Relaxed structures from a DFT study of interstitial H in amorphous InGaZnO4 of low density (4.75 g/cm³)

They can include metastable forms and reference structures, such as a clean host or a free molecule. Learned potentials proposed many of the starting structures, and made any amorphous part.

A periodic cell (Ga24HIn24O96Zn24, charge +1), relaxed in HSE06:
169
Lattice="13.9141 0 0 0 13.9141 0 0 0 13.9141" pbc="T T T"
O 12.034 2.234 0.024
O 11.058 8.824 0.235
O 6.357 9.081 0.172
O 3.439 5.643 0.266
Zn 4.778 1.437 0.354
O 6.814 1.541 0.493
In 7.309 7.213 0.52
O 6.65 12.323 0.5
In 11.112 10.937 0.633
O 4.047 13.553 0.664
In 13.288 8.449 0.767
O 0.273 5.61 0.895
O 9.025 10.927 1.019
O 1.428 8.269 1.053
O 13.119 10.51 1.144
Zn 9.346 4.864 1.277
O 11.281 4.384 1.407
Zn 2.078 6.423 1.425
O 4.857 3.17 1.531
O 8.964 6.682 1.707
Ga 5.31 12.662 1.657
Zn 5.447 9.062 1.84
O 11.084 0.529 2
Zn 10.395 7.943 1.959
Zn 6.673 2.659 2.087
Zn 12.725 5.548 2.137
H 2.525 12.03 2.067
In 11.595 2.507 2.345
O 6.234 7.282 2.376
O 12.273 7.492 2.359
O 8.015 4.144 2.497
O 2.186 11.24 2.501
O 5.078 10.979 2.704
O 10.915 11.683 2.746
Ga 9.205 10.91 2.839
In 0.058 11.224 2.837
O 3.896 8.558 2.853
Zn 4.066 4.069 3.013
O 2.858 5.672 3.086
Zn 7.535 6.021 3.171
O 9.636 9.193 3.244
O 13.479 13.14 3.293
Ga 11.596 13.263 3.305
O 5.719 13.428 3.304
O 13.339 2.484 3.41
Ga 3.459 10.215 3.458
O 7.02 2.038 3.905
O 10.138 2.629 3.917
In 4.682 6.939 3.921
O 12.513 5.258 4.028
Ga 8.419 3.255 4.079
O 7.993 11.523 4.052
Ga 6.195 11.807 4.053
O 5.619 5.094 4.163
Zn 12.609 7.179 4.379
O 3.928 2.816 4.54
Ga 1.829 5.822 4.647
O 0.719 7.29 4.607
O 13.866 10.194 4.568
O 8.434 6.72 4.693
In 13.652 0.862 4.755
In 5.337 1.228 4.768
Ga 13.245 3.808 4.789
O 11.669 0.131 4.961
In 9.487 8.374 5.097
O 2.795 9.817 5.073
O 1.073 4.268 5.189
Ga 1.164 8.95 5.186
O 8.244 4.14 5.648
O 3.383 6.121 5.62
O 11.426 8.006 5.636
O 5.497 11.033 5.567
O 1.448 1.103 5.728
In 10.723 1.811 5.749
Zn 2.216 2.811 5.787
O 5.738 7.498 5.84
O 4.343 13.683 5.785
In 4.698 4.315 5.929
O 12.584 2.605 6.011
Zn 8.405 11.437 6.029
Zn 13.873 11.362 6.235
In 7.367 6.06 6.269
O 8.183 9.477 6.314
O 1.591 12.183 6.524
In 5.997 9.35 6.745
Zn 2.572 13.812 6.731
O 5.754 2.046 6.803
Ga 5.352 12.538 6.782
O 9.098 1.495 6.895
O 9.841 12.339 6.854
O 7.134 12.79 6.859
O 1.066 9.147 7.005
In 7.556 2.944 7.143
Zn 4.059 7.138 7.074
Zn 11.945 8.923 7.179
In 2.732 10.621 7.243
O 3.338 3.443 7.257
O 12.477 10.792 7.265
O 6.114 4.821 7.408
O 4.045 9.035 7.613
O 8.565 6.77 7.871
O 4.212 11.896 8.049
In 8.692 13.672 7.979
Ga 4.373 2.214 8.116
Zn 8.543 8.726 8.234
In 10.971 11.534 8.38
O 3.467 0.679 8.463
O 10.309 9.39 8.496
O 8.593 3.706 8.724
O 6.778 9.45 8.689
Ga 0.62 9.1 8.777
O 4.12 6.561 8.877
O 12.846 8.456 8.94
Ga 8.616 5.5 9.177
O 1.604 10.64 9.188
Zn 3.569 8.239 9.514
O 7.759 0.749 9.579
O 5.149 2.992 9.636
O 9.882 12.855 9.573
In 5.266 5.127 9.66
O 6.12 12.186 9.809
In 4.213 13.199 9.763
O 1.599 7.998 9.885
Ga 11.477 9.142 9.96
Ga 5.922 10.375 9.994
Zn 8.175 2.52 10.096
O 7.133 5.738 10.266
O 11.631 10.895 10.385
O 4.161 9.813 10.513
O 9.745 5.275 10.624
Ga 2.456 10.67 10.805
Ga 7.081 13.422 10.767
O 5.475 0.406 11.202
O 10.981 7.928 11.202
Ga 5.485 2.254 11.309
Zn 11.299 6.066 11.264
O 3.06 12.362 11.278
In 10.114 11.963 11.415
Ga 1.009 8.04 11.615
O 7.219 3.005 11.67
O 4.555 5.232 11.656
O 6.436 10.041 11.73
In 8.129 5.325 12.046
O 1.53 6.248 12.043
O 1.507 9.757 12.102
O 8.09 12.622 12.062
O 9.381 10.188 12.286
O 12.367 4.992 12.443
Ga 3.337 6.291 12.468
Ga 9.987 8.508 12.637
Ga 4.982 9.397 12.626
O 13.425 7.666 12.687
O 3.748 8.062 12.662
O 4.452 2.565 12.751
O 8.666 7.268 12.826
Ga 0.004 5.867 13.052
Zn 3.717 12.435 13.058
O 11.247 12.466 13.137
O 9.237 0.921 13.266
Zn 8.189 2.509 13.311
O 9.485 4.064 13.332
In 7.632 10.788 13.318
Ga 11.356 3.847 13.492
O 3.955 10.601 13.637
In 4.972 4.367 13.657
O 6.834 5.307 13.702
In 11.089 0.443 13.843
Zn 2.475 9.336 13.831
Zn 7.747 13.78 13.842

A periodic cell (Ga24HIn24O96Zn24, charge +1), relaxed in r2SCAN:
169
Lattice="13.9141 0 0 0 13.9141 0 0 0 13.9141" pbc="T T T"
O 12.016 2.226 0.03
O 6.195 8.981 0.105
O 11.071 8.788 0.232
O 3.65 5.842 0.312
Zn 2.231 10.003 0.283
Zn 4.806 1.437 0.354
O 6.827 1.545 0.491
In 7.316 7.242 0.537
O 6.658 12.271 0.583
O 4.081 13.592 0.606
In 13.296 8.487 0.742
In 11.061 10.907 0.676
O 0.14 5.293 0.8
O 1.483 8.282 0.826
O 8.945 10.69 1.02
H 0.996 4.94 1.075
Zn 9.273 4.845 1.223
O 13.084 10.517 1.178
O 11.23 4.384 1.4
O 4.875 3.176 1.557
Zn 2.712 7.012 1.564
Ga 5.205 12.578 1.636
O 8.983 6.674 1.716
Zn 5.452 9.072 1.847
O 11.083 0.504 2.012
Zn 10.414 7.932 1.968
Zn 6.69 2.637 2.093
O 2.119 10.909 2.123
Zn 12.601 5.529 2.173
In 11.569 2.49 2.343
O 12.323 7.457 2.328
O 7.997 4.153 2.513
O 6.296 7.366 2.468
O 3.801 8.392 2.702
O 5.005 10.868 2.693
O 10.773 11.702 2.715
Ga 9.114 10.827 2.84
In 0.197 11.222 2.825
Zn 4.114 4.105 3.033
O 2.887 5.685 3.052
Zn 7.599 6.047 3.188
O 9.704 9.16 3.291
Ga 3.274 10.103 3.278
O 13.45 13.091 3.322
Ga 11.568 13.21 3.317
O 5.619 13.356 3.291
O 13.343 2.49 3.382
O 7.029 2.005 3.901
O 10.127 2.642 3.924
In 4.754 6.972 4.01
O 7.897 11.436 4.048
Ga 6.09 11.733 4.045
Ga 8.403 3.257 4.095
O 12.505 5.265 4.057
O 5.658 5.094 4.194
Zn 12.651 7.194 4.385
O 3.924 2.821 4.524
Ga 1.854 5.829 4.617
O 0.737 7.293 4.577
O 13.879 10.189 4.591
In 13.638 0.842 4.739
In 5.319 1.197 4.732
O 8.483 6.711 4.725
Ga 13.257 3.796 4.778
O 11.641 0.112 4.962
O 2.841 9.717 4.992
O 1.096 4.264 5.142
In 9.53 8.375 5.167
Ga 1.171 8.944 5.226
O 3.39 6.138 5.635
O 5.457 11.022 5.609
O 1.444 1.1 5.718
O 8.225 4.132 5.67
O 11.487 7.994 5.658
In 10.712 1.801 5.755
Zn 2.225 2.801 5.756
O 4.318 13.692 5.799
In 4.713 4.294 5.949
O 5.745 7.497 5.885
O 12.597 2.583 5.995
Zn 8.373 11.446 6.002
Zn 13.866 11.396 6.214
In 7.375 6.059 6.288
O 8.185 9.487 6.344
O 1.621 12.159 6.452
Zn 2.557 13.808 6.723
O 5.712 2.09 6.774
In 5.996 9.358 6.787
O 9.813 12.337 6.836
Ga 5.333 12.542 6.785
O 7.114 12.82 6.824
O 9.084 1.488 6.909
Zn 3.989 7.154 7.129
O 1.125 9.08 7.064
In 7.541 2.926 7.172
Zn 12.022 8.934 7.178
O 12.477 10.82 7.244
O 3.302 3.461 7.257
In 2.734 10.607 7.26
O 6.108 4.838 7.458
O 4.054 9.035 7.664
O 8.59 6.801 7.871
In 8.652 13.661 7.991
Ga 4.34 2.223 8.11
O 4.205 11.901 8.067
Zn 8.552 8.758 8.265
O 3.428 0.692 8.447
In 10.939 11.518 8.371
O 10.338 9.368 8.492
O 8.599 3.727 8.731
O 6.79 9.47 8.729
O 4.086 6.586 8.938
O 12.875 8.46 8.932
Ga 0.661 9.094 8.868
Ga 8.635 5.529 9.175
O 1.552 10.714 9.193
O 7.743 0.791 9.596
O 5.145 2.986 9.628
In 5.296 5.135 9.627
O 9.798 12.808 9.579
Zn 3.599 8.255 9.659
O 6.147 12.237 9.786
In 4.218 13.23 9.755
Ga 11.515 9.146 9.966
Ga 5.908 10.43 9.998
Zn 8.145 2.563 10.108
O 1.654 8.134 10.08
O 7.149 5.783 10.261
O 11.62 10.908 10.389
O 4.114 9.957 10.508
O 9.758 5.274 10.622
Ga 2.378 10.78 10.827
Ga 7.08 13.459 10.795
O 5.463 0.431 11.238
O 11.023 7.946 11.228
Ga 5.457 2.288 11.327
Zn 11.285 6.09 11.27
O 3.006 12.477 11.264
In 10.062 11.931 11.429
O 7.2 3.048 11.689
O 4.661 5.176 11.679
O 6.348 10.017 11.732
Ga 1.377 8.147 11.919
In 8.125 5.317 12.042
O 1.604 6.149 12.068
O 8.035 12.602 12.096
O 3.548 8.049 12.251
O 1.514 9.991 12.268
O 9.311 10.154 12.262
O 12.354 5.018 12.441
Ga 3.41 6.231 12.436
Ga 4.789 9.412 12.541
Ga 9.98 8.507 12.64
O 13.567 7.682 12.716
O 4.44 2.596 12.787
O 8.672 7.256 12.831
Ga 0.027 5.874 12.935
Zn 3.732 12.53 12.998
O 11.184 12.424 13.164
O 9.204 0.881 13.257
Zn 8.195 2.487 13.301
O 9.487 4.038 13.301
In 7.539 10.727 13.315
Ga 11.355 3.846 13.485
O 3.978 10.689 13.624
In 5.059 4.374 13.708
O 6.927 5.284 13.784
In 11.065 0.418 13.854
Zn 7.709 13.742 13.868

A periodic cell (Ga24HIn24O96Zn24, charge +1), relaxed in HSE06:
169
Lattice="13.9141 0 0 0 13.9141 0 0 0 13.9141" pbc="T T T"
O 6.209 8.977 0.111
O 11.063 8.819 0.225
O 3.609 5.822 0.299
Zn 2.218 9.986 0.284
Zn 4.797 1.448 0.355
O 6.821 1.545 0.495
In 7.312 7.232 0.525
O 6.648 12.264 0.578
O 4.084 13.592 0.613
In 11.072 10.925 0.675
O 0.137 5.273 0.785
In 13.291 8.493 0.754
O 1.463 8.289 0.876
H 0.984 4.902 1.047
O 8.958 10.741 1.008
Zn 9.293 4.843 1.227
O 13.08 10.514 1.198
O 11.241 4.35 1.395
O 4.87 3.196 1.549
Zn 2.704 7.003 1.575
Ga 5.209 12.585 1.643
O 8.983 6.674 1.698
Zn 5.473 9.066 1.858
O 11.136 0.505 1.988
Zn 10.406 7.951 1.953
Zn 6.683 2.652 2.088
O 2.127 10.911 2.129
Zn 12.599 5.523 2.168
In 11.578 2.481 2.345
O 12.311 7.448 2.311
O 8.011 4.151 2.513
O 6.301 7.347 2.46
O 3.821 8.385 2.714
O 5.014 10.867 2.7
O 10.78 11.718 2.71
Ga 9.12 10.852 2.829
In 0.215 11.228 2.821
Zn 4.103 4.1 3.042
O 2.878 5.687 3.068
Zn 7.623 6.056 3.181
O 9.68 9.174 3.276
Ga 3.284 10.096 3.272
O 13.471 13.09 3.323
Ga 11.593 13.216 3.303
O 5.621 13.352 3.296
O 13.339 2.497 3.389
O 7.019 2.006 3.898
O 10.125 2.614 3.917
In 4.763 6.965 4.014
O 7.908 11.452 4.044
Ga 6.1 11.735 4.045
Ga 8.407 3.243 4.085
O 12.506 5.263 4.054
O 5.64 5.094 4.206
Zn 12.644 7.187 4.395
O 3.93 2.819 4.536
Ga 1.855 5.839 4.633
O 0.733 7.299 4.609
O 13.898 10.204 4.583
In 13.65 0.852 4.724
In 5.321 1.209 4.744
O 8.478 6.718 4.735
Ga 13.257 3.804 4.787
O 11.664 0.127 4.942
O 2.841 9.726 4.981
In 9.513 8.387 5.143
O 1.09 4.275 5.151
Ga 1.18 8.957 5.226
O 3.395 6.142 5.638
O 11.462 8.016 5.643
O 5.496 11.033 5.621
O 1.439 1.1 5.715
In 10.723 1.795 5.747
O 8.227 4.127 5.653
Zn 2.217 2.807 5.769
O 4.344 13.7 5.807
O 5.752 7.51 5.878
O 12.587 2.595 5.994
In 4.709 4.3 5.953
Zn 8.372 11.457 6.014
Zn 13.868 11.383 6.22
In 7.373 6.057 6.284
O 8.19 9.486 6.339
O 1.621 12.153 6.487
Zn 2.564 13.804 6.718
O 5.729 2.095 6.785
In 5.997 9.361 6.788
Ga 5.35 12.549 6.796
O 9.107 1.489 6.91
O 9.823 12.329 6.86
O 7.128 12.821 6.87
In 7.557 2.924 7.149
Zn 4.004 7.161 7.129
O 1.129 9.1 7.063
Zn 11.992 8.936 7.184
O 3.313 3.458 7.256
In 2.734 10.617 7.287
O 12.476 10.818 7.26
O 6.107 4.845 7.439
O 4.055 9.047 7.655
O 8.566 6.787 7.878
In 8.687 13.664 7.999
Ga 4.351 2.229 8.116
O 4.203 11.919 8.065
Zn 8.547 8.75 8.258
In 10.954 11.519 8.387
O 3.445 0.699 8.455
O 10.331 9.373 8.506
O 8.578 3.716 8.722
O 6.784 9.483 8.723
O 4.103 6.59 8.935
O 12.869 8.457 8.931
Ga 0.651 9.091 8.859
Ga 8.611 5.511 9.173
O 1.551 10.699 9.205
O 7.767 0.764 9.6
O 5.137 3.003 9.633
In 5.284 5.137 9.639
O 9.845 12.823 9.588
Zn 3.58 8.252 9.651
O 6.116 12.226 9.818
In 4.206 13.232 9.761
Ga 11.512 9.139 9.968
Ga 5.902 10.419 10.008
Zn 8.159 2.539 10.101
O 1.637 8.123 10.069
O 7.138 5.758 10.271
O 11.614 10.895 10.399
O 4.108 9.946 10.512
O 9.741 5.268 10.613
Ga 2.376 10.776 10.835
Ga 7.069 13.452 10.793
O 5.463 0.444 11.212
Zn 11.279 6.079 11.237
O 11.028 7.942 11.234
Ga 5.46 2.293 11.322
O 3.001 12.473 11.265
In 10.065 11.926 11.429
O 7.21 3.029 11.678
O 4.628 5.176 11.675
O 6.338 10.009 11.743
Ga 1.354 8.142 11.901
In 8.128 5.322 12.043
O 1.579 6.149 12.05
O 8.038 12.608 12.091
O 9.295 10.154 12.248
O 3.539 8.041 12.262
O 1.502 9.976 12.261
O 12.344 5.016 12.429
Ga 3.38 6.227 12.43
Ga 4.782 9.402 12.546
Ga 9.976 8.515 12.634
O 13.572 7.679 12.744
O 4.449 2.604 12.781
O 8.677 7.254 12.833
Ga 0.013 5.867 12.929
Zn 3.706 12.52 13.015
O 11.19 12.428 13.157
O 9.216 0.876 13.303
Zn 8.194 2.473 13.29
O 9.487 4.039 13.302
In 7.539 10.735 13.308
Ga 11.355 3.833 13.47
O 3.959 10.674 13.615
In 5.036 4.384 13.699
In 11.088 0.421 13.833
O 6.897 5.299 13.752
O 12.031 2.219 13.899
Zn 7.713 13.74 13.889

A periodic cell (Ga24HIn24O96Zn24, charge +1), relaxed in r2SCAN:
169
Lattice="13.9141 0 0 0 13.9141 0 0 0 13.9141" pbc="T T T"
O 12.004 2.223 0.056
O 3.425 5.682 0.186
O 6.327 9.1 0.194
O 11.036 8.795 0.27
Zn 4.782 1.433 0.353
Zn 2.284 9.821 0.351
O 6.796 1.565 0.502
In 7.322 7.247 0.528
O 6.611 12.321 0.546
O 4.049 13.593 0.636
In 11.099 10.922 0.687
In 13.255 8.442 0.807
O 0.247 5.589 0.903
O 1.417 8.203 0.891
O 9.001 10.913 1.053
O 13.109 10.505 1.157
Zn 9.332 4.852 1.293
O 11.262 4.384 1.427
Zn 2.055 6.423 1.407
O 4.836 3.18 1.536
O 8.962 6.669 1.722
Ga 5.204 12.611 1.667
Zn 5.491 9.09 1.905
O 11.124 0.478 2.045
Zn 10.379 7.929 1.998
Zn 6.65 2.666 2.101
O 2.143 10.888 2.125
Zn 12.712 5.527 2.161
In 11.59 2.483 2.357
O 6.255 7.295 2.398
O 12.251 7.471 2.398
O 7.994 4.144 2.507
O 5.031 10.93 2.711
O 3.866 8.47 2.762
In 0.221 11.217 2.801
O 10.872 11.649 2.795
Ga 9.157 10.897 2.878
Zn 4.034 4.054 3.019
O 2.825 5.639 3.047
Zn 7.541 6.02 3.181
O 9.591 9.171 3.266
Ga 3.303 10.13 3.311
O 5.641 13.395 3.315
O 13.345 2.467 3.421
O 13.5 13.08 3.368
Ga 11.619 13.195 3.353
O 7.004 2.023 3.904
O 10.122 2.616 3.924
In 4.671 6.931 3.918
O 12.497 5.246 4.048
Ga 8.403 3.243 4.088
O 7.926 11.501 4.079
Ga 6.113 11.766 4.067
O 5.618 5.078 4.157
Zn 12.606 7.172 4.394
O 3.895 2.795 4.53
Ga 1.809 5.81 4.623
O 0.706 7.284 4.586
O 13.854 10.189 4.57
In 5.306 1.186 4.741
O 8.455 6.704 4.7
In 13.654 0.838 4.779
Ga 13.235 3.788 4.799
O 11.667 0.09 5.003
O 2.797 9.78 5.021
In 9.499 8.369 5.139
O 1.065 4.259 5.199
Ga 1.147 8.944 5.199
O 3.367 6.107 5.6
O 5.47 11.019 5.616
O 8.221 4.129 5.66
O 11.449 7.998 5.664
O 1.449 1.104 5.77
In 10.713 1.784 5.758
Zn 2.207 2.81 5.801
O 4.325 13.667 5.827
In 4.699 4.283 5.92
O 5.718 7.478 5.851
O 12.582 2.584 6.028
Zn 8.38 11.436 6.035
Zn 13.848 11.399 6.163
In 7.359 6.054 6.27
O 8.174 9.475 6.345
O 1.586 12.175 6.5
Zn 2.561 13.801 6.748
O 5.721 2.057 6.767
In 5.996 9.33 6.765
Ga 5.344 12.522 6.817
O 9.08 1.472 6.908
O 9.831 12.322 6.854
O 7.125 12.787 6.886
O 1.118 9.082 7.04
Zn 4.013 7.126 7.065
In 7.541 2.913 7.154
Zn 11.996 8.932 7.181
In 2.734 10.608 7.209
O 3.326 3.445 7.275
O 12.527 10.798 7.286
O 6.096 4.821 7.431
O 4.04 9.015 7.649
O 8.568 6.777 7.87
In 8.681 13.654 8.012
Ga 4.36 2.186 8.104
O 4.213 11.851 8.088
Zn 8.555 8.73 8.254
In 10.979 11.526 8.381
O 3.441 0.662 8.47
O 10.329 9.376 8.486
O 8.571 3.708 8.732
O 6.776 9.41 8.725
Ga 0.646 9.112 8.818
O 4.041 6.536 8.875
O 12.872 8.454 8.95
Ga 8.604 5.509 9.181
O 1.64 10.652 9.22
Zn 3.57 8.237 9.511
O 7.741 0.754 9.612
O 5.188 2.943 9.608
In 5.277 5.098 9.562
O 9.874 12.84 9.589
O 6.133 12.179 9.827
In 4.213 13.188 9.773
O 1.623 8.084 10.024
Ga 11.488 9.13 9.964
Ga 5.946 10.365 10.021
Zn 8.123 2.538 10.107
O 7.107 5.758 10.258
O 11.642 10.885 10.397
O 9.724 5.253 10.63
O 4.179 9.732 10.646
Ga 7.074 13.424 10.81
Ga 2.456 10.646 10.862
O 5.457 0.398 11.239
O 10.951 7.922 11.195
Ga 5.462 2.256 11.317
Zn 11.252 6.069 11.295
O 3.073 12.342 11.294
In 10.111 11.948 11.437
O 4.51 5.101 11.561
O 7.194 3.027 11.697
Ga 0.998 8.121 11.76
O 6.462 10.055 11.753
In 8.099 5.311 12.046
O 1.446 6.253 12.023
O 8.088 12.629 12.103
Ga 3.219 6.07 12.304
O 1.601 9.787 12.267
O 9.376 10.181 12.314
O 12.32 4.988 12.457
Ga 4.951 9.477 12.615
O 13.355 7.683 12.695
Ga 9.985 8.503 12.654
O 4.423 2.566 12.76
O 8.666 7.255 12.823
O 4.031 7.833 12.755
Ga 13.841 5.887 13.073
Zn 3.726 12.492 13.056
O 11.245 12.438 13.161
O 9.205 0.908 13.34
Zn 8.177 2.505 13.334
O 9.453 4.058 13.345
In 7.624 10.799 13.359
Ga 11.323 3.835 13.514
O 3.958 10.637 13.647
In 4.983 4.36 13.667
O 6.804 5.341 13.708
H 4.106 7.523 13.677
In 11.072 0.409 13.887
Zn 7.709 13.774 13.905

A periodic cell (Ga24HIn24O96Zn24, charge +1), relaxed in HSE06:
169
Lattice="13.9141 0 0 0 13.9141 0 0 0 13.9141" pbc="T T T"
O 12.015 2.216 0.014
Zn 7.712 13.776 0.004
O 3.422 5.678 0.172
O 6.33 9.091 0.2
O 11.032 8.82 0.26
Zn 4.778 1.445 0.353
Zn 2.27 9.805 0.359
O 6.796 1.567 0.504
In 7.316 7.238 0.521
O 6.623 12.313 0.562
O 4.062 13.59 0.641
In 11.102 10.933 0.688
In 13.251 8.449 0.808
O 0.242 5.555 0.888
O 1.398 8.191 0.906
O 9.006 10.903 1.046
O 13.1 10.501 1.18
Zn 9.34 4.851 1.285
O 11.265 4.354 1.417
Zn 2.037 6.393 1.399
O 4.837 3.199 1.529
O 8.964 6.672 1.703
Ga 5.218 12.619 1.677
Zn 5.51 9.087 1.922
O 11.157 0.49 2.02
Zn 10.376 7.947 1.985
Zn 6.648 2.677 2.097
O 2.14 10.874 2.138
Zn 12.702 5.524 2.15
In 11.595 2.48 2.355
O 6.264 7.284 2.394
O 12.249 7.466 2.378
O 8.007 4.145 2.509
O 5.036 10.938 2.722
O 3.897 8.477 2.803
In 0.229 11.223 2.803
O 10.86 11.677 2.776
Ga 9.159 10.905 2.869
Zn 4.029 4.053 3.026
O 2.815 5.642 3.055
Zn 7.571 6.033 3.175
O 9.596 9.184 3.269
Ga 3.313 10.134 3.322
Ga 11.633 13.207 3.332
O 5.647 13.395 3.324
O 13.339 2.477 3.423
O 13.51 13.085 3.351
O 6.998 2.024 3.902
O 10.122 2.597 3.92
In 4.685 6.926 3.927
O 12.502 5.248 4.043
Ga 8.406 3.232 4.08
O 7.933 11.504 4.076
Ga 6.123 11.769 4.071
O 5.599 5.077 4.166
Zn 12.604 7.17 4.396
O 3.905 2.793 4.539
Ga 1.812 5.822 4.633
O 0.709 7.295 4.613
O 13.868 10.207 4.569
O 8.449 6.713 4.715
In 13.665 0.847 4.753
In 5.31 1.196 4.752
Ga 13.236 3.798 4.804
O 11.687 0.108 4.978
O 2.79 9.807 5.025
In 9.49 8.377 5.13
O 1.063 4.271 5.201
Ga 1.152 8.96 5.205
O 8.216 4.124 5.646
O 3.374 6.113 5.601
O 5.505 11.028 5.63
In 10.725 1.781 5.749
O 11.432 8.009 5.656
O 1.443 1.101 5.755
Zn 2.198 2.813 5.806
O 4.346 13.676 5.834
In 4.694 4.287 5.922
O 5.728 7.488 5.856
O 12.574 2.597 6.022
Zn 8.376 11.444 6.045
Zn 13.846 11.386 6.184
In 7.358 6.05 6.272
O 8.177 9.472 6.345
O 1.581 12.172 6.537
Zn 2.562 13.799 6.742
O 5.738 2.06 6.777
In 5.997 9.333 6.771
Ga 5.355 12.53 6.827
O 9.105 1.473 6.909
O 9.836 12.314 6.876
O 7.134 12.79 6.921
O 1.115 9.102 7.044
In 7.557 2.909 7.134
Zn 4.029 7.13 7.068
Zn 11.972 8.93 7.19
In 2.732 10.617 7.231
O 3.335 3.439 7.268
O 12.513 10.795 7.299
O 6.09 4.828 7.415
O 4.04 9.027 7.643
O 8.55 6.763 7.877
In 8.708 13.657 8.015
Ga 4.368 2.19 8.106
O 4.206 11.873 8.084
Zn 8.548 8.722 8.252
In 10.985 11.523 8.397
O 3.454 0.668 8.476
O 10.321 9.377 8.502
O 8.555 3.697 8.723
O 6.769 9.425 8.725
Ga 0.639 9.106 8.817
O 4.058 6.543 8.877
O 12.866 8.453 8.955
Ga 8.587 5.49 9.177
O 1.638 10.636 9.234
Zn 3.552 8.242 9.502
O 7.762 0.73 9.612
O 5.176 2.961 9.608
In 5.271 5.102 9.566
O 9.903 12.845 9.597
In 4.197 13.19 9.78
O 6.099 12.169 9.854
O 1.606 8.075 10.022
Ga 11.483 9.127 9.968
Ga 5.937 10.357 10.035
Zn 8.14 2.514 10.101
O 7.101 5.737 10.262
O 11.631 10.876 10.407
O 9.712 5.252 10.622
O 4.171 9.729 10.65
Ga 7.062 13.417 10.804
Ga 2.452 10.645 10.873
O 5.455 0.413 11.209
O 10.958 7.921 11.205
Ga 5.463 2.264 11.307
Zn 11.253 6.06 11.262
O 3.059 12.345 11.297
In 10.107 11.944 11.438
O 4.492 5.095 11.553
O 7.202 3.01 11.682
Ga 0.987 8.115 11.758
O 6.448 10.051 11.766
In 8.103 5.321 12.043
O 1.435 6.248 12.019
O 8.08 12.631 12.098
Ga 3.204 6.058 12.295
O 1.59 9.777 12.263
O 9.356 10.181 12.298
O 12.314 4.984 12.445
Ga 9.979 8.51 12.649
Ga 4.947 9.463 12.628
O 13.362 7.676 12.713
O 4.033 7.818 12.748
O 4.434 2.574 12.755
O 8.665 7.258 12.826
Ga 13.833 5.877 13.067
Zn 3.695 12.477 13.075
O 11.234 12.441 13.162
Zn 8.181 2.492 13.314
O 9.456 4.059 13.338
O 9.217 0.903 13.361
In 7.622 10.802 13.356
Ga 11.325 3.824 13.497
O 3.941 10.621 13.641
In 4.975 4.365 13.658
O 6.789 5.351 13.681
H 4.106 7.49 13.661
In 11.087 0.415 13.868
